Relaxed structures from a DFT study of Au on Pt's site beside a vacancy of Se in free-standing monolayer 1T-PtSe2

They can include metastable forms and reference structures, such as a clean host or a free molecule. Learned potentials proposed many of the starting structures, and made any amorphous part.

A slab (AuPt24Se49, charge +2, net moment 1 μB), relaxed in r2SCAN+rVV10:
74
Lattice="18.4222 0 0 -9.2111 15.9541 0 0 0 19" pbc="T T F"
Se 9.211 13.549 8.067
Se 9.211 7.437 8.235
Se 7.355 10.619 8.231
Se 11.066 10.619 8.23
Se -5.515 13.836 8.234
Se 5.514 13.836 8.234
Se 1.834 1.089 8.264
Se 5.517 1.065 8.252
Se 9.211 1.06 8.26
Se 12.905 1.064 8.253
Se 16.586 1.089 8.265
Se -0.001 4.257 8.264
Se 3.674 4.259 8.295
Se 7.36 4.251 8.252
Se 11.062 4.251 8.252
Se 14.747 4.259 8.295
Se -1.833 7.448 8.271
Se 1.833 7.448 8.271
Se 5.512 7.446 8.259
Se 12.909 7.446 8.258
Se -3.675 10.639 8.267
Se 0 10.638 8.284
Se 3.674 10.639 8.268
Se -1.838 13.828 8.27
Se 1.838 13.828 8.27
Pt 1.855 3.205 9.544
Pt 16.566 3.205 9.545
Pt 7.383 12.76 9.532
Pt 11.039 12.76 9.531
Pt 3.684 0 9.574
Pt 7.365 0.005 9.585
Pt 11.056 0.005 9.585
Pt 14.737 -0.001 9.575
Au 0 0.062 9.612
Pt 5.517 3.203 9.577
Pt 9.211 3.191 9.579
Pt 12.904 3.202 9.577
Pt 0 6.384 9.6
Pt 3.686 6.375 9.589
Pt 7.367 6.383 9.571
Pt 11.055 6.383 9.571
Pt 14.736 6.375 9.589
Pt -5.522 9.577 9.586
Pt -1.842 9.574 9.603
Pt 1.841 9.574 9.603
Pt 5.521 9.577 9.586
Pt 9.211 9.569 9.554
Pt -3.685 12.768 9.584
Pt 0 12.768 9.602
Pt 3.685 12.768 9.584
Se 3.642 2.13 10.902
Se 7.356 2.144 10.895
Se 11.066 2.144 10.895
Se 14.779 2.13 10.903
Se -1.823 5.277 10.915
Se 1.822 5.277 10.914
Se 5.537 5.324 10.924
Se 9.211 5.328 10.896
Se 12.884 5.325 10.923
Se -3.69 8.496 10.912
Se 0 8.506 10.933
Se 3.69 8.496 10.912
Se 7.378 8.51 10.894
Se 11.044 8.509 10.894
Se -5.549 11.718 10.893
Se -1.852 11.704 10.922
Se 1.851 11.704 10.923
Se 5.549 11.718 10.894
Se 9.211 11.692 10.88
Se -7.378 14.881 10.891
Se -3.697 14.898 10.906
Se 0 14.907 10.913
Se 3.696 14.898 10.907
Se 7.377 14.881 10.892

A slab (AuPt24Se49, charge +2, net moment 3 μB), relaxed in r2SCAN+rVV10:
74
Lattice="18.4222 0 0 -9.2111 15.9541 0 0 0 19" pbc="T T F"
Se 9.211 13.481 8.046
Se -0.001 4.276 8.227
Se 3.706 4.281 8.249
Se -1.851 7.461 8.247
Se 1.848 7.461 8.246
Se -5.527 13.825 8.229
Se 5.528 13.827 8.232
Se 1.814 1.087 8.257
Se 5.504 1.061 8.258
Se 9.212 1.057 8.272
Se 12.919 1.062 8.262
Se 16.606 1.088 8.259
Se 7.371 4.234 8.291
Se 11.053 4.233 8.294
Se 14.721 4.277 8.259
Se 5.536 7.438 8.28
Se 9.21 7.409 8.285
Se 12.885 7.437 8.281
Se -3.696 10.631 8.263
Se -0.001 10.64 8.26
Se 3.695 10.633 8.264
Se 7.365 10.594 8.252
Se 11.057 10.592 8.251
Se -1.846 13.824 8.255
Se 1.846 13.826 8.256
Pt -1.819 3.221 9.521
Pt 1.817 3.22 9.52
Pt 7.388 12.745 9.537
Pt 11.034 12.744 9.534
Pt 7.356 0.004 9.588
Pt 11.067 0.004 9.59
Pt 14.758 -0.001 9.574
Au 0 0.065 9.619
Pt 5.493 3.192 9.594
Pt 9.211 3.171 9.629
Pt 12.929 3.192 9.599
Pt -3.682 6.38 9.586
Pt 0 6.407 9.559
Pt 3.681 6.38 9.583
Pt 7.365 6.362 9.621
Pt 11.056 6.362 9.622
Pt 9.211 9.548 9.59
Pt -1.846 9.585 9.588
Pt 1.846 9.586 9.587
Pt 5.527 9.57 9.607
Pt 12.895 9.57 9.606
Pt -3.692 12.77 9.579
Pt 0.001 12.775 9.588
Pt 3.693 12.772 9.581
Pt -5.546 15.952 9.569
Se 3.607 2.133 10.896
Se 7.337 2.13 10.929
Se 11.085 2.13 10.932
Se 14.817 2.133 10.902
Se -1.81 5.297 10.885
Se 1.812 5.295 10.883
Se 5.509 5.315 10.94
Se 12.913 5.316 10.943
Se -3.677 8.506 10.92
Se 0.001 8.525 10.913
Se 3.677 8.505 10.921
Se 7.372 8.502 10.933
Se 11.051 8.502 10.933
Se -5.547 11.727 10.905
Se -1.85 11.72 10.917
Se 1.852 11.72 10.918
Se 5.549 11.727 10.907
Se 9.212 11.685 10.896
Se -7.386 14.875 10.886
Se -3.71 14.903 10.905
Se 0 14.913 10.915
Se 3.711 14.903 10.909
Se 7.388 14.876 10.889
Se 9.211 5.308 10.954

A slab (AuPt24Se49, net moment 1 μB), relaxed in r2SCAN+rVV10:
74
Lattice="18.4222 0 0 -9.2111 15.9541 0 0 0 19" pbc="T T F"
Se 9.209 13.497 8.044
Se 1.827 1.111 8.249
Se 16.59 1.111 8.247
Se -5.528 13.824 8.245
Se 5.526 13.823 8.245
Se 5.514 1.074 8.268
Se 9.211 1.071 8.286
Se 12.907 1.074 8.27
Se -0.001 4.265 8.254
Se 3.713 4.286 8.26
Se 7.373 4.25 8.302
Se 11.052 4.25 8.304
Se 14.719 4.278 8.274
Se 5.528 7.442 8.301
Se 9.212 7.424 8.301
Se 12.895 7.441 8.304
Se -1.846 7.452 8.283
Se 1.844 7.452 8.282
Se -3.691 10.63 8.29
Se -0.002 10.641 8.282
Se 3.689 10.629 8.289
Se 7.353 10.603 8.28
Se 11.07 10.603 8.281
Se -1.845 13.833 8.27
Se 1.842 13.833 8.27
Pt -1.818 3.209 9.542
Pt 1.814 3.209 9.542
Pt 3.667 0.005 9.566
Pt 7.358 0.006 9.595
Pt 11.062 0.005 9.596
Pt 14.753 0.004 9.567
Au -0.002 0.072 9.574
Pt 5.497 3.195 9.604
Pt 9.211 3.184 9.629
Pt 12.925 3.194 9.608
Pt -3.674 6.371 9.616
Pt 0 6.386 9.594
Pt 3.674 6.372 9.612
Pt 7.364 6.374 9.63
Pt 11.058 6.373 9.632
Pt -5.522 9.568 9.629
Pt -1.842 9.576 9.61
Pt 1.841 9.576 9.609
Pt 5.521 9.568 9.627
Pt 9.211 9.561 9.605
Pt 7.378 12.75 9.556
Pt -3.692 12.769 9.591
Pt -0.001 12.771 9.598
Pt 3.689 12.768 9.591
Pt 11.041 12.751 9.556
Se 3.616 2.127 10.904
Se 7.345 2.127 10.93
Se 11.076 2.126 10.931
Se 14.806 2.123 10.91
Se -1.806 5.278 10.92
Se 1.809 5.279 10.916
Se 5.511 5.312 10.947
Se -3.665 8.497 10.949
Se 0 8.512 10.933
Se 3.664 8.497 10.947
Se 7.369 8.507 10.944
Se 11.051 8.507 10.946
Se -5.531 11.721 10.93
Se -1.847 11.711 10.924
Se 1.844 11.711 10.923
Se 5.528 11.72 10.93
Se 9.21 11.702 10.895
Se -7.396 14.888 10.866
Se -3.71 14.9 10.902
Se -0.001 14.902 10.916
Se 3.708 14.899 10.903
Se 7.393 14.886 10.869
Se 9.21 5.313 10.956
Se 12.91 5.311 10.952

A slab (AuPt24Se49, net moment 3 μB), relaxed in r2SCAN+rVV10:
74
Lattice="18.4222 0 0 -9.2111 15.9541 0 0 0 19" pbc="T T F"
Se 9.211 13.51 8.079
Se 3.81 4.326 8.18
Se 14.611 4.327 8.179
Se -5.525 13.824 8.246
Se 5.524 13.823 8.246
Se 1.819 1.084 8.307
Se 5.514 1.063 8.258
Se 9.211 1.067 8.259
Se 12.908 1.063 8.258
Se 16.604 1.084 8.306
Se 0.001 4.213 8.315
Se 7.382 4.257 8.259
Se 11.041 4.257 8.259
Se -1.841 7.436 8.267
Se 1.841 7.436 8.267
Se 9.211 7.442 8.259
Se 5.533 7.459 8.269
Se 12.889 7.459 8.269
Se -3.688 10.627 8.269
Se 0 10.626 8.266
Se 3.687 10.627 8.269
Se 7.362 10.614 8.255
Se 11.06 10.614 8.255
Se -1.843 13.819 8.255
Se 1.842 13.819 8.255
Au 0 0.038 9.642
Pt 1.851 3.19 9.577
Pt 5.529 3.196 9.573
Pt 9.211 3.186 9.592
Pt 12.893 3.196 9.573
Pt 16.572 3.19 9.575
Pt 0 6.37 9.592
Pt 3.691 6.374 9.579
Pt 7.37 6.38 9.588
Pt 11.052 6.38 9.587
Pt 14.731 6.373 9.579
Pt -5.524 9.575 9.603
Pt -1.842 9.563 9.591
Pt 1.841 9.564 9.591
Pt 5.524 9.575 9.604
Pt 9.211 9.565 9.583
Pt -3.684 12.762 9.581
Pt 0 12.759 9.582
Pt 3.684 12.762 9.581
Pt 7.38 12.753 9.555
Pt 11.042 12.754 9.556
Pt -5.526 15.952 9.584
Pt -1.845 15.952 9.576
Pt 1.845 15.952 9.576
Pt 5.526 15.952 9.583
Se 3.671 2.137 10.893
Se 7.358 2.117 10.911
Se 11.064 2.117 10.911
Se 14.752 2.138 10.892
Se -1.846 5.281 10.888
Se 1.846 5.281 10.889
Se 5.532 5.313 10.909
Se 9.211 5.313 10.913
Se 12.89 5.313 10.909
Se -3.678 8.497 10.92
Se 0 8.506 10.916
Se 3.678 8.497 10.921
Se 7.373 8.507 10.917
Se 11.049 8.507 10.917
Se -5.537 11.724 10.913
Se -1.845 11.699 10.909
Se 1.844 11.7 10.909
Se 5.536 11.725 10.913
Se 9.211 11.692 10.907
Se -7.362 14.878 10.914
Se -3.683 14.889 10.902
Se 0 14.892 10.897
Se 3.683 14.89 10.902
Se 7.362 14.878 10.914

A slab (AuPt24Se49, charge +1), relaxed in r2SCAN+rVV10:
74
Lattice="18.4222 0 0 -9.2111 15.9541 0 0 0 19" pbc="T T F"
Se 9.211 13.63 8.086
Se 1.848 1.106 8.198
Se 5.523 1.071 8.226
Se 9.211 1.067 8.245
Se 12.899 1.07 8.225
Se 16.574 1.107 8.197
Se 0 4.256 8.21
Se 7.355 10.619 8.25
Se 11.067 10.619 8.25
Se -5.521 13.829 8.216
Se -1.84 13.828 8.245
Se 1.84 13.828 8.245
Se 5.52 13.828 8.216
Se 3.678 4.258 8.258
Se 7.364 4.257 8.254
Se 11.057 4.258 8.253
Se 14.743 4.259 8.256
Se -1.839 7.445 8.251
Se 1.839 7.445 8.252
Se 5.52 7.446 8.265
Se 9.211 7.439 8.259
Se 12.902 7.447 8.264
Se -3.683 10.633 8.258
Se 0 10.636 8.26
Se 3.683 10.632 8.258
Pt 3.68 0.008 9.533
Pt 14.743 0.007 9.532
Au 0 0.07 9.52
Pt -1.835 3.194 9.502
Pt 1.834 3.194 9.503
Pt 7.38 12.772 9.535
Pt 11.042 12.773 9.535
Pt 7.363 0.005 9.562
Pt 11.059 0.005 9.562
Pt 5.507 3.197 9.562
Pt 9.211 3.19 9.577
Pt 12.914 3.197 9.56
Pt -3.675 6.364 9.576
Pt 0 6.375 9.566
Pt 3.674 6.364 9.578
Pt 7.364 6.382 9.586
Pt 11.057 6.382 9.585
Pt -5.521 9.573 9.592
Pt -1.841 9.571 9.582
Pt 1.841 9.571 9.582
Pt 5.521 9.572 9.593
Pt 9.211 9.572 9.575
Pt -3.688 12.768 9.565
Pt 0 12.767 9.575
Pt 3.687 12.767 9.564
Se 3.628 2.127 10.876
Se 7.351 2.137 10.883
Se 11.072 2.137 10.882
Se 14.794 2.126 10.873
Se -1.807 5.264 10.891
Se 1.806 5.263 10.892
Se 5.52 5.313 10.914
Se 9.211 5.319 10.906
Se 12.902 5.312 10.912
Se -3.676 8.491 10.906
Se 0 8.498 10.905
Se 3.676 8.491 10.907
Se 7.372 8.51 10.91
Se 11.05 8.51 10.909
Se -5.538 11.719 10.893
Se -1.848 11.704 10.899
Se 1.848 11.704 10.899
Se 5.537 11.719 10.893
Se 9.211 11.712 10.875
Se -7.383 14.908 10.853
Se -3.705 14.904 10.875
Se 0 14.904 10.888
Se 3.705 14.903 10.874
Se 7.383 14.908 10.853

A slab (AuPt24Se49, charge +1, net moment 2 μB), relaxed in r2SCAN+rVV10:
74
Lattice="18.4222 0 0 -9.2111 15.9541 0 0 0 19" pbc="T T F"
Se 9.211 13.478 8.054
Se -5.521 13.83 8.249
Se 5.52 13.831 8.249
Se 1.816 1.087 8.288
Se 5.507 1.067 8.279
Se 9.211 1.065 8.286
Se 12.914 1.067 8.28
Se 16.605 1.087 8.285
Se 7.367 4.246 8.292
Se 11.056 4.246 8.293
Se 0 4.261 8.277
Se 3.701 4.279 8.277
Se 14.726 4.276 8.284
Se 5.522 7.443 8.289
Se 9.211 7.424 8.277
Se 12.9 7.443 8.29
Se -1.841 7.453 8.284
Se 1.839 7.453 8.284
Se -3.683 10.634 8.286
Se -0.001 10.64 8.294
Se 3.682 10.634 8.285
Se 7.358 10.603 8.255
Se 11.063 10.603 8.255
Se -1.842 13.829 8.283
Se 1.841 13.83 8.282
Pt 7.384 12.749 9.545
Pt 11.037 12.749 9.546
Pt 7.361 0.005 9.603
Pt 11.061 0.005 9.603
Au -0.001 0.061 9.642
Pt -1.825 3.21 9.562
Pt 1.822 3.209 9.564
Pt 5.501 3.196 9.605
Pt 9.211 3.185 9.62
Pt 12.921 3.196 9.607
Pt -3.68 6.376 9.609
Pt 0 6.389 9.604
Pt 3.679 6.376 9.607
Pt 7.365 6.374 9.612
Pt 11.057 6.374 9.613
Pt -5.523 9.573 9.613
Pt -1.843 9.576 9.616
Pt 1.842 9.576 9.615
Pt 5.522 9.573 9.612
Pt 9.211 9.559 9.585
Pt -3.688 12.768 9.598
Pt 0 12.77 9.612
Pt 3.687 12.768 9.597
Pt -5.539 15.952 9.591
Pt 5.538 15.952 9.591
Se 3.626 2.128 10.92
Se 7.348 2.133 10.928
Se 11.073 2.132 10.928
Se 14.796 2.126 10.922
Se -1.819 5.286 10.922
Se 1.82 5.286 10.921
Se 5.521 5.317 10.944
Se 9.211 5.317 10.939
Se 12.9 5.317 10.946
Se -3.683 8.5 10.936
Se 0 8.512 10.941
Se 3.682 8.5 10.935
Se 7.374 8.507 10.927
Se 11.047 8.507 10.928
Se -5.548 11.723 10.915
Se -1.851 11.709 10.934
Se 1.85 11.709 10.934
Se 5.547 11.723 10.915
Se 9.21 11.689 10.9
Se -7.383 14.873 10.905
Se -3.701 14.897 10.919
Se 0 14.905 10.925
Se 3.701 14.897 10.918
Se 7.381 14.872 10.905

A slab (AuPt24Se49, charge +2, net moment 1 μB), relaxed in HSE06:
74
Lattice="18.4601 0 0 -9.23 15.9869 0 0 0 19" pbc="T T F"
Se 9.23 13.527 8.066
Se 1.841 1.09 8.306
Se 5.535 1.064 8.295
Se 9.23 1.057 8.303
Se 12.925 1.064 8.294
Se 16.62 1.09 8.304
Se 0.001 4.264 8.31
Se 3.688 4.267 8.338
Se 7.378 4.255 8.289
Se 11.081 4.255 8.289
Se 14.772 4.267 8.338
Se 9.23 7.443 8.262
Se -1.838 7.461 8.317
Se 1.839 7.461 8.317
Se 5.525 7.457 8.294
Se 12.935 7.457 8.294
Se 7.369 10.628 8.255
Se 11.091 10.628 8.256
Se -3.68 10.656 8.307
Se 0 10.657 8.33
Se 3.68 10.656 8.307
Se -5.521 13.86 8.268
Se -1.84 13.853 8.314
Se 1.84 13.853 8.314
Se 5.521 13.859 8.267
Pt 7.396 12.767 9.531
Pt 11.064 12.767 9.531
Pt 7.382 0 9.608
Pt 11.078 0 9.608
Au 0 0.06 9.627
Pt 1.873 3.216 9.563
Pt 5.54 3.206 9.597
Pt 9.23 3.193 9.598
Pt 12.92 3.206 9.597
Pt 16.588 3.216 9.562
Pt 0 6.395 9.622
Pt 3.7 6.393 9.61
Pt 7.386 6.393 9.584
Pt 11.074 6.393 9.584
Pt 14.76 6.392 9.61
Pt -5.534 9.591 9.599
Pt -1.846 9.591 9.625
Pt 1.846 9.592 9.625
Pt 5.534 9.591 9.598
Pt 9.23 9.577 9.558
Pt -3.693 12.79 9.602
Pt 0 12.79 9.625
Pt 3.693 12.79 9.602
Pt -5.536 15.982 9.59
Pt 5.536 15.982 9.589
Se 3.657 2.134 10.892
Se 7.375 2.145 10.895
Se 11.085 2.145 10.895
Se 14.804 2.134 10.891
Se -1.835 5.287 10.907
Se 1.836 5.288 10.908
Se 5.557 5.336 10.92
Se 9.23 5.337 10.889
Se 12.903 5.335 10.92
Se -3.702 8.514 10.91
Se 0 8.521 10.934
Se 3.702 8.514 10.91
Se 7.397 8.523 10.882
Se 11.063 8.523 10.882
Se -5.564 11.738 10.884
Se -1.857 11.725 10.923
Se 1.857 11.726 10.922
Se 5.564 11.738 10.884
Se 9.23 11.704 10.858
Se -7.397 14.898 10.869
Se -3.705 14.924 10.904
Se 0 14.933 10.915
Se 3.706 14.924 10.903
Se 7.397 14.898 10.868

A slab (AuPt24Se49, charge +1, net moment 2 μB), relaxed in HSE06:
74
Lattice="18.4601 0 0 -9.23 15.9869 0 0 0 19" pbc="T T F"
Se 9.231 13.482 8.065
Se 1.821 1.094 8.318
Se 5.523 1.069 8.307
Se 9.232 1.066 8.315
Se 12.941 1.071 8.311
Se 16.636 1.095 8.315
Se -0.001 4.275 8.31
Se 3.721 4.295 8.297
Se 7.387 4.255 8.316
Se 11.084 4.254 8.32
Se 14.764 4.282 8.323
Se 9.234 7.436 8.3
Se -1.844 7.47 8.317
Se 1.845 7.47 8.315
Se 5.538 7.46 8.314
Se 12.929 7.457 8.319
Se 7.377 10.62 8.278
Se 11.089 10.618 8.279
Se -3.688 10.656 8.315
Se 0.001 10.662 8.324
Se 3.691 10.657 8.314
Se -5.53 13.856 8.275
Se -1.844 13.858 8.311
Se 1.846 13.858 8.312
Se 5.533 13.858 8.277
Pt 7.399 12.764 9.547
Pt 11.063 12.764 9.545
Pt 3.681 -0.001 9.595
Pt 7.378 0.005 9.61
Pt 11.085 0.005 9.612
Au 0 0.059 9.644
Pt -1.835 3.226 9.573
Pt 1.834 3.223 9.572
Pt 5.521 3.204 9.61
Pt 9.233 3.191 9.625
Pt 12.945 3.203 9.618
Pt -3.688 6.394 9.621
Pt 0.002 6.404 9.614
Pt 3.693 6.395 9.613
Pt 7.384 6.387 9.615
Pt 11.081 6.387 9.618
Pt -5.532 9.591 9.619
Pt -1.844 9.598 9.625
Pt 1.848 9.597 9.623
Pt 5.537 9.591 9.617
Pt 9.232 9.572 9.587
Pt -3.694 12.795 9.604
Pt 0.001 12.797 9.619
Pt 3.697 12.795 9.604
Pt 5.551 15.985 9.599
Se 3.642 2.136 10.9
Se 7.369 2.137 10.912
Se 11.096 2.137 10.915
Se 14.824 2.13 10.912
Se -1.824 5.303 10.911
Se 1.833 5.304 10.904
Se 5.538 5.33 10.925
Se 9.232 5.328 10.921
Se 12.925 5.33 10.935
Se -3.69 8.521 10.923
Se 0.003 8.532 10.929
Se 3.694 8.522 10.921
Se 7.392 8.522 10.909
Se 11.071 8.522 10.911
Se -5.558 11.746 10.898
Se -1.853 11.735 10.92
Se 1.856 11.735 10.92
Se 5.56 11.746 10.899
Se 9.231 11.705 10.879
Se -7.4 14.898 10.878
Se -3.708 14.928 10.902
Se 0.001 14.936 10.912
Se 3.71 14.926 10.905
Se 7.401 14.897 10.883

A slab (AuPt24Se49, charge +1), relaxed in HSE06:
74
Lattice="18.4601 0 0 -9.23 15.9869 0 0 0 19" pbc="T T F"
Se 9.23 13.6 8.092
Se 1.851 1.107 8.248
Se 16.61 1.106 8.247
Se 5.536 1.07 8.272
Se 9.23 1.065 8.289
Se 12.924 1.07 8.272
Se 0.001 4.266 8.256
Se 3.689 4.266 8.297
Se 7.381 4.261 8.291
Se 11.08 4.261 8.291
Se 14.772 4.266 8.298
Se 9.23 7.448 8.288
Se -1.843 7.46 8.293
Se 1.843 7.46 8.293
Se 5.531 7.457 8.298
Se 12.929 7.457 8.298
Se 7.369 10.633 8.279
Se 11.091 10.633 8.279
Se -3.689 10.653 8.297
Se 0 10.657 8.302
Se 3.689 10.653 8.296
Se -5.53 13.855 8.257
Se -1.844 13.856 8.289
Se 1.843 13.856 8.288
Se 5.53 13.854 8.256
Au 0.001 0.064 9.545
Pt -1.845 3.207 9.527
Pt 1.846 3.207 9.528
Pt 7.394 12.784 9.543
Pt 11.066 12.784 9.544
Pt 3.687 0.004 9.556
Pt 7.379 0.002 9.586
Pt 11.081 0.002 9.585
Pt 14.773 0.004 9.554
Pt 5.525 3.202 9.582
Pt 9.23 3.194 9.595
Pt 12.935 3.202 9.582
Pt 0 6.389 9.587
Pt 3.686 6.381 9.595
Pt 7.382 6.392 9.596
Pt 11.078 6.391 9.597
Pt 14.774 6.381 9.596
Pt -5.532 9.589 9.604
Pt -1.845 9.59 9.601
Pt 1.845 9.59 9.601
Pt 5.532 9.589 9.604
Pt 9.23 9.585 9.581
Pt -3.695 12.792 9.584
Pt 0 12.791 9.597
Pt 3.695 12.792 9.583
Se -7.402 14.927 10.843
Se 7.402 14.927 10.843
Se 3.64 2.132 10.872
Se 7.368 2.14 10.882
Se 11.092 2.14 10.882
Se 14.821 2.131 10.871
Se -1.817 5.28 10.888
Se 1.818 5.28 10.888
Se 5.537 5.325 10.907
Se 9.23 5.33 10.898
Se 12.923 5.325 10.908
Se -3.686 8.507 10.901
Se 0 8.516 10.903
Se 3.686 8.508 10.9
Se 7.389 8.524 10.896
Se 11.071 8.523 10.897
Se -5.549 11.738 10.887
Se -1.852 11.726 10.897
Se 1.852 11.726 10.897
Se 5.549 11.738 10.886
Se 9.23 11.725 10.861
Se -3.713 14.93 10.875
Se 0 14.931 10.889
Se 3.713 14.93 10.874

A slab (AuPt24Se49, net moment 1 μB), relaxed in HSE06:
74
Lattice="18.4601 0 0 -9.23 15.9869 0 0 0 19" pbc="T T F"
Se 9.225 13.47 8.048
Se 1.827 1.12 8.293
Se 5.53 1.078 8.299
Se 9.23 1.073 8.32
Se 12.926 1.079 8.309
Se 16.607 1.12 8.281
Se -0.01 4.276 8.297
Se 3.755 4.316 8.266
Se 7.397 4.262 8.325
Se 11.084 4.261 8.335
Se 14.77 4.273 8.337
Se 9.237 7.441 8.324
Se -1.853 7.468 8.322
Se 1.845 7.468 8.317
Se 5.544 7.463 8.326
Se 12.928 7.453 8.337
Se 7.367 10.627 8.311
Se 11.097 10.627 8.313
Se -3.697 10.654 8.325
Se -0.004 10.665 8.317
Se 3.696 10.654 8.323
Se -5.539 13.853 8.279
Se -1.849 13.864 8.305
Se 1.842 13.865 8.307
Se 5.533 13.852 8.282
Pt 3.676 0.009 9.576
Pt 7.373 0.008 9.608
Pt 11.082 0.006 9.613
Pt 14.778 0.002 9.583
Au -0.011 0.063 9.576
Pt -1.845 3.225 9.562
Pt 1.829 3.223 9.56
Pt 5.522 3.208 9.606
Pt 9.233 3.194 9.636
Pt 12.943 3.203 9.627
Pt -3.684 6.389 9.635
Pt 0.002 6.401 9.612
Pt 3.69 6.396 9.616
Pt 7.384 6.391 9.63
Pt 11.081 6.39 9.64
Pt -5.532 9.588 9.64
Pt -1.846 9.598 9.625
Pt 1.844 9.598 9.621
Pt 5.533 9.589 9.635
Pt 9.231 9.582 9.609
Pt -3.699 12.798 9.604
Pt -0.003 12.798 9.612
Pt 3.693 12.795 9.605
Pt 7.387 12.765 9.566
Pt 11.065 12.772 9.563
Se -7.417 14.916 10.841
Se 3.639 2.144 10.881
Se 7.366 2.136 10.916
Se 11.097 2.134 10.923
Se 14.827 2.123 10.912
Se -1.809 5.295 10.922
Se 1.829 5.302 10.901
Se 5.53 5.33 10.926
Se 9.23 5.328 10.939
Se -3.672 8.513 10.941
Se 0.002 8.532 10.926
Se 3.671 8.517 10.938
Se 7.387 8.527 10.926
Se 11.073 8.527 10.932
Se -5.537 11.74 10.922
Se -1.85 11.736 10.916
Se 1.846 11.735 10.915
Se 5.53 11.74 10.926
Se 9.227 11.725 10.876
Se -3.718 14.933 10.893
Se -0.003 14.933 10.91
Se 3.712 14.927 10.899
Se 7.407 14.909 10.852
Se 12.93 5.327 10.952

A slab (AuPt24Se49, net moment 3 μB), relaxed in HSE06:
74
Lattice="18.4601 0 0 -9.23 15.9869 0 0 0 19" pbc="T T F"
Se 9.23 13.506 8.089
Se 3.827 4.346 8.208
Se 14.632 4.346 8.207
Se 1.82 1.089 8.342
Se 5.527 1.069 8.288
Se 9.23 1.072 8.288
Se 12.933 1.069 8.288
Se 16.64 1.089 8.341
Se 7.399 4.27 8.288
Se 11.061 4.27 8.288
Se -1.846 7.457 8.302
Se 1.847 7.457 8.302
Se 5.547 7.479 8.299
Se 9.23 7.458 8.287
Se 12.913 7.479 8.299
Se 7.378 10.632 8.282
Se 11.082 10.632 8.282
Se -3.695 10.652 8.3
Se 0 10.651 8.298
Se 3.695 10.652 8.3
Se -5.536 13.852 8.273
Se -1.847 13.85 8.284
Se 1.847 13.85 8.284
Se 5.536 13.851 8.274
Se 0.001 4.231 8.351
Pt 3.692 0.001 9.591
Pt 7.382 0.001 9.583
Pt 11.079 0.001 9.583
Pt 14.768 0.001 9.591
Pt 1.863 3.207 9.587
Pt 5.548 3.208 9.58
Pt 9.23 3.195 9.6
Pt 12.913 3.208 9.58
Pt 16.597 3.208 9.585
Pt 0 6.389 9.606
Pt 3.705 6.397 9.59
Pt 7.387 6.396 9.596
Pt 11.073 6.396 9.596
Pt 14.756 6.396 9.59
Pt -5.535 9.596 9.613
Pt -1.845 9.589 9.602
Pt 1.845 9.589 9.603
Pt 5.536 9.596 9.613
Pt 9.23 9.582 9.59
Pt -3.692 12.791 9.589
Pt 0 12.789 9.59
Pt 3.692 12.791 9.589
Pt 7.394 12.771 9.559
Pt 11.066 12.771 9.558
Au 0 0.041 9.655
Se 3.688 2.146 10.877
Se 7.377 2.123 10.898
Se 11.083 2.123 10.898
Se 14.773 2.146 10.876
Se -1.855 5.303 10.876
Se 1.856 5.304 10.877
Se 5.547 5.328 10.897
Se 9.23 5.326 10.9
Se 12.913 5.328 10.896
Se -3.687 8.524 10.91
Se 0 8.531 10.908
Se 3.687 8.524 10.911
Se 7.39 8.525 10.905
Se 11.071 8.525 10.905
Se -1.848 11.73 10.896
Se 1.848 11.73 10.897
Se 9.23 11.713 10.892
Se -5.548 11.752 10.9
Se 5.548 11.752 10.9
Se -7.379 14.904 10.893
Se -3.69 14.923 10.887
Se 0 14.926 10.883
Se 3.69 14.923 10.887
Se 7.379 14.903 10.893

A slab (AuPt24Se49, charge -1), relaxed in r2SCAN+rVV10:
74
Lattice="18.4222 0 0 -9.2111 15.9541 0 0 0 19" pbc="T T F"
Se 9.21 13.36 8.003
Se 1.813 1.11 8.271
Se 5.508 1.077 8.296
Se 9.21 1.075 8.315
Se 12.912 1.076 8.295
Se 16.608 1.109 8.268
Se 7.382 4.246 8.341
Se 11.04 4.246 8.341
Se 0 4.269 8.275
Se 3.744 4.307 8.26
Se 14.68 4.305 8.263
Se 5.533 7.44 8.335
Se 9.21 7.414 8.34
Se 12.888 7.439 8.336
Se -1.852 7.456 8.303
Se 1.85 7.456 8.303
Se -3.7 10.625 8.317
Se -0.001 10.642 8.296
Se 3.698 10.625 8.316
Se 7.355 10.595 8.31
Se 11.065 10.595 8.31
Se -5.535 13.816 8.266
Se -1.848 13.834 8.286
Se 1.845 13.834 8.286
Se 5.533 13.815 8.265
Pt 3.656 0.003 9.584
Pt 7.354 0.005 9.618
Pt 11.066 0.005 9.617
Pt 14.764 0.002 9.582
Au -0.001 0.086 9.614
Pt -1.797 3.215 9.556
Pt 1.795 3.216 9.558
Pt 5.488 3.191 9.636
Pt 12.933 3.19 9.636
Pt -3.672 6.375 9.641
Pt -0.001 6.391 9.609
Pt 3.671 6.375 9.64
Pt -1.843 9.579 9.63
Pt 1.841 9.579 9.629
Pt 9.21 9.553 9.636
Pt 7.378 12.732 9.574
Pt 11.042 12.733 9.574
Pt -3.694 12.769 9.61
Pt -0.001 12.773 9.613
Pt 3.692 12.769 9.61
Pt 9.211 3.18 9.671
Pt 7.362 6.367 9.668
Pt 11.059 6.367 9.669
Pt 5.522 9.565 9.661
Pt 12.898 9.565 9.662
Se 3.599 2.126 10.919
Se 14.822 2.124 10.918
Se -1.806 5.281 10.927
Se 1.806 5.282 10.927
Se -1.844 11.715 10.941
Se 1.842 11.715 10.941
Se 9.21 11.697 10.917
Se -7.408 14.881 10.874
Se -3.715 14.899 10.921
Se -0.001 14.899 10.934
Se 3.713 14.899 10.92
Se 7.405 14.881 10.874
Se 7.34 2.115 10.967
Se 11.081 2.114 10.967
Se 5.501 5.307 10.976
Se 9.21 5.306 10.997
Se 12.92 5.306 10.976
Se -3.65 8.495 10.985
Se -0.001 8.519 10.952
Se 3.648 8.495 10.985
Se 7.366 8.505 10.978
Se 11.054 8.505 10.979
Se -5.524 11.727 10.964
Se 5.522 11.727 10.964
